Relaxed structures from a DFT study of Ta at the coincidence interface of Mo(110) with Si-terminated 3C-SiC(111)

They can include metastable forms and reference structures, such as a clean host or a free molecule. Learned potentials proposed many of the starting structures, and made any amorphous part.

A slab (C40Mo69Si40Ta, net moment 9.8 μB), relaxed in r2SCAN with the first 32 atoms held:
150
Lattice="-2.7286 7.7175 0 -10.9142 0 0 0 0 34.14" pbc="T T F"
Si -5.492 0.038 13.994
Si -0.035 0.038 13.994
Si -10.912 3.148 14.042
Si -5.455 3.148 14.042
Si -8.202 4.701 14.045
Si -2.745 4.701 14.045
Si -10.917 6.227 13.978
Si -5.46 6.227 13.978
Si -8.182 1.572 14.055
Si -2.725 1.572 14.055
C -7.278 0.025 14.513
C -1.821 0.025 14.513
C -10.006 4.699 14.537
C -4.549 4.699 14.537
C -12.711 6.24 14.628
C -7.254 6.24 14.628
C -7.26 3.145 14.731
C -1.803 3.145 14.731
C -10.028 1.592 14.758
C -4.571 1.592 14.758
Mo -12.339 5.031 16.548
Mo -6.882 5.031 16.548
Mo -11.343 2.441 16.65
Mo -8.581 2.448 16.601
Mo -5.886 2.441 16.65
Mo -3.124 2.448 16.601
Mo -13.046 7.61 16.584
Mo -10.358 7.602 16.65
Mo -7.589 7.61 16.584
Mo -4.901 7.602 16.65
Mo -9.587 5.02 16.657
Mo -4.13 5.02 16.657
Si -5.509 0.048 6.498
Si -0.052 0.048 6.498
Si -8.241 1.59 6.499
Si -2.784 1.59 6.499
Si -10.969 3.135 6.499
Si -5.512 3.135 6.498
Si -8.238 4.677 6.498
Si -2.781 4.677 6.498
Si -10.966 6.221 6.497
Si -5.508 6.221 6.497
C -7.32 0.047 7.096
C -1.863 0.047 7.096
C -10.052 1.593 7.099
C -4.595 1.593 7.099
C -7.323 3.133 7.097
C -1.866 3.133 7.098
C -10.049 4.678 7.096
C -4.592 4.678 7.096
C -12.776 6.222 7.095
C -7.319 6.222 7.094
Si -7.312 0.047 8.998
Si -1.855 0.047 8.998
Si -10.045 1.594 9.001
Si -4.588 1.594 9.001
Si -7.317 3.133 8.999
Si -1.86 3.133 8.999
Si -10.041 4.678 8.998
Si -4.584 4.678 8.998
Si -12.767 6.221 8.997
Si -7.309 6.221 8.997
C -9.122 0.054 9.605
C -3.665 0.053 9.605
C -6.401 1.59 9.618
C -0.944 1.59 9.618
C -9.128 3.137 9.62
C -3.671 3.137 9.62
C -11.852 4.672 9.606
C -6.395 4.672 9.606
C -9.118 6.221 9.61
C -3.661 6.221 9.61
Si -3.654 0.05 11.498
Si -9.112 0.05 11.498
Si -6.395 1.593 11.516
Si -0.938 1.593 11.516
Si -9.121 3.14 11.52
Si -3.664 3.14 11.52
Si -11.844 4.675 11.501
Si -6.387 4.675 11.501
Si -9.115 6.217 11.507
Si -3.658 6.217 11.507
C -10.913 0.052 12.11
C -5.456 0.053 12.11
C -8.213 1.604 12.143
C -2.756 1.604 12.143
C -10.937 3.124 12.138
C -5.48 3.124 12.138
C -8.185 4.675 12.131
C -2.728 4.674 12.131
C -10.933 6.219 12.081
C -5.477 6.219 12.081
Mo -9.495 1.162 18.833
Mo -6.761 1.179 18.795
Mo -4.04 1.16 18.834
Mo -1.301 1.179 18.792
Mo -10.44 3.727 18.785
Mo -7.705 3.747 18.819
Mo -4.986 3.728 18.782
Mo -2.248 3.746 18.821
Mo -11.346 6.299 18.822
Mo -8.591 6.314 18.836
Mo -5.892 6.3 18.827
Mo -3.131 6.315 18.837
Mo -11.335 2.452 21.038
Mo -8.603 2.452 21.034
Mo -5.87 2.453 21.037
Mo -3.146 2.452 21.015
Mo -12.227 5.019 21.042
Mo -9.511 5.036 21.05
Mo -6.782 5.024 21.031
Mo -13.148 7.595 21.025
Mo -7.702 7.602 21.043
Mo -4.051 5.028 21.053
Mo -10.419 7.588 21.059
Mo -4.966 7.593 21.059
Mo -9.512 1.168 23.272
Mo -6.786 1.152 23.273
Mo -4.063 1.158 23.273
Mo -1.326 1.167 23.25
Mo -7.691 3.739 23.274
Mo -4.962 3.734 23.255
Mo -2.228 3.744 23.279
Mo -10.418 3.753 23.275
Mo -11.33 6.317 23.286
Mo -8.6 6.304 23.29
Mo -5.877 6.313 23.253
Mo -3.139 6.307 23.256
Mo -5.882 2.441 25.503
Mo -11.312 2.461 25.491
Mo -8.601 2.455 25.466
Mo -3.142 2.457 25.502
Mo -12.24 5.041 25.533
Mo -9.522 5.029 25.523
Mo -6.794 5.027 25.499
Mo -4.058 5.033 25.477
Mo -13.134 7.592 25.498
Mo -10.413 7.592 25.52
Mo -7.693 7.579 25.525
Mo -4.963 7.598 25.49
Mo -1.274 1.122 27.631
Mo -9.588 1.234 27.599
Mo -6.842 1.304 27.576
Mo -10.389 3.617 27.561
Mo -7.61 3.693 27.608
Mo -2.294 3.712 27.575
Mo -4.995 3.786 27.632
Mo -5.742 6.274 27.635
Mo -3.231 6.336 27.632
Ta -4.011 1.188 27.676

A slab (C40Mo70Si40Ta, net moment 5.1 μB), relaxed in r2SCAN with the first 32 atoms held:
151
Lattice="-2.7286 7.7175 0 -10.9142 0 0 0 0 34.14" pbc="T T F"
Si -5.492 0.038 13.994
Si -0.035 0.038 13.994
Si -10.912 3.148 14.042
Si -5.455 3.148 14.042
Si -8.202 4.701 14.045
Si -2.745 4.701 14.045
Si -10.917 6.227 13.978
Si -5.46 6.227 13.978
Si -8.182 1.572 14.055
Si -2.725 1.572 14.055
C -7.278 0.025 14.513
C -1.821 0.025 14.513
C -10.006 4.699 14.537
C -4.549 4.699 14.537
C -12.711 6.24 14.628
C -7.254 6.24 14.628
C -7.26 3.145 14.731
C -1.803 3.145 14.731
C -10.028 1.592 14.758
C -4.571 1.592 14.758
Mo -12.339 5.031 16.548
Mo -6.882 5.031 16.548
Mo -11.343 2.441 16.65
Mo -8.581 2.448 16.601
Mo -5.886 2.441 16.65
Mo -3.124 2.448 16.601
Mo -13.046 7.61 16.584
Mo -10.358 7.602 16.65
Mo -7.589 7.61 16.584
Mo -4.901 7.602 16.65
Mo -9.587 5.02 16.657
Mo -4.13 5.02 16.657
Ta -3.837 3.296 4.698
Si -2.82 1.663 6.443
Si -5.5 0.065 6.527
Si -0.058 0.057 6.468
Si -8.251 1.587 6.489
Si -10.984 3.138 6.536
Si -5.54 3.113 6.503
Si -8.249 4.68 6.484
Si -2.752 4.662 6.49
Si -10.962 6.227 6.483
Si -5.499 6.203 6.495
C -1.883 0.073 7.026
C -7.32 0.051 7.09
C -10.056 1.59 7.093
C -7.341 3.133 7.083
C -10.052 4.685 7.094
C -4.591 4.672 7.117
C -12.779 6.228 7.065
C -7.315 6.218 7.077
C -4.613 1.585 7.165
C -1.84 3.138 7.173
Si -7.311 0.05 8.996
Si -1.862 0.056 8.964
Si -10.048 1.592 8.998
Si -4.589 1.594 9.028
Si -7.321 3.132 8.996
Si -1.855 3.133 9.03
Si -10.044 4.682 8.999
Si -4.577 4.666 9.002
Si -12.769 6.221 8.982
Si -7.304 6.22 8.991
C -3.662 0.05 9.605
C -9.123 0.051 9.597
C -6.408 1.592 9.627
C -0.944 1.583 9.622
C -9.131 3.137 9.614
C -3.669 3.135 9.644
C -11.852 4.68 9.615
C -6.394 4.669 9.601
C -9.115 6.223 9.605
C -3.665 6.226 9.59
Si -9.112 0.049 11.495
Si -3.651 0.047 11.497
Si -6.399 1.594 11.52
Si -0.938 1.588 11.517
Si -9.123 3.14 11.518
Si -3.664 3.14 11.531
Si -11.843 4.68 11.504
Si -6.387 4.673 11.499
Si -9.113 6.218 11.505
Si -3.659 6.22 11.497
C -10.913 0.05 12.11
C -5.455 0.053 12.109
C -8.217 1.604 12.143
C -2.755 1.602 12.146
C -10.938 3.124 12.136
C -5.482 3.124 12.143
C -8.185 4.675 12.129
C -2.728 4.679 12.131
C -10.931 6.222 12.082
C -5.475 6.217 12.08
Mo -9.497 1.16 18.832
Mo -6.761 1.178 18.795
Mo -4.041 1.159 18.834
Mo -1.302 1.177 18.792
Mo -10.442 3.725 18.786
Mo -7.707 3.746 18.82
Mo -4.986 3.726 18.782
Mo -2.249 3.745 18.822
Mo -11.346 6.299 18.824
Mo -8.592 6.313 18.837
Mo -5.893 6.299 18.827
Mo -3.131 6.312 18.839
Mo -8.604 2.45 21.036
Mo -11.334 2.451 21.037
Mo -5.872 2.45 21.037
Mo -3.147 2.45 21.014
Mo -12.229 5.015 21.045
Mo -6.783 5.022 21.03
Mo -13.149 7.593 21.026
Mo -7.703 7.6 21.042
Mo -9.512 5.035 21.053
Mo -4.053 5.028 21.051
Mo -10.423 7.585 21.06
Mo -4.968 7.592 21.059
Mo -6.786 1.148 23.275
Mo -9.514 1.165 23.275
Mo -4.065 1.155 23.276
Mo -1.328 1.166 23.25
Mo -7.694 3.735 23.273
Mo -4.963 3.732 23.255
Mo -2.229 3.745 23.274
Mo -10.42 3.751 23.279
Mo -11.332 6.318 23.285
Mo -8.604 6.298 23.287
Mo -5.883 6.311 23.254
Mo -3.139 6.305 23.256
Mo -8.602 2.449 25.471
Mo -5.891 2.444 25.495
Mo -3.146 2.45 25.511
Mo -11.316 2.456 25.494
Mo -12.246 5.034 25.541
Mo -9.524 5.028 25.523
Mo -6.797 5.028 25.505
Mo -4.064 5.026 25.479
Mo -13.139 7.589 25.504
Mo -10.412 7.59 25.523
Mo -7.691 7.583 25.541
Mo -4.957 7.59 25.48
Mo -1.293 1.12 27.631
Mo -9.601 1.226 27.611
Mo -4 1.184 27.568
Mo -6.818 1.295 27.571
Mo -10.392 3.603 27.568
Mo -7.603 3.672 27.613
Mo -2.292 3.716 27.569
Mo -5.002 3.777 27.63
Mo -5.764 6.288 27.634
Mo -3.257 6.329 27.634
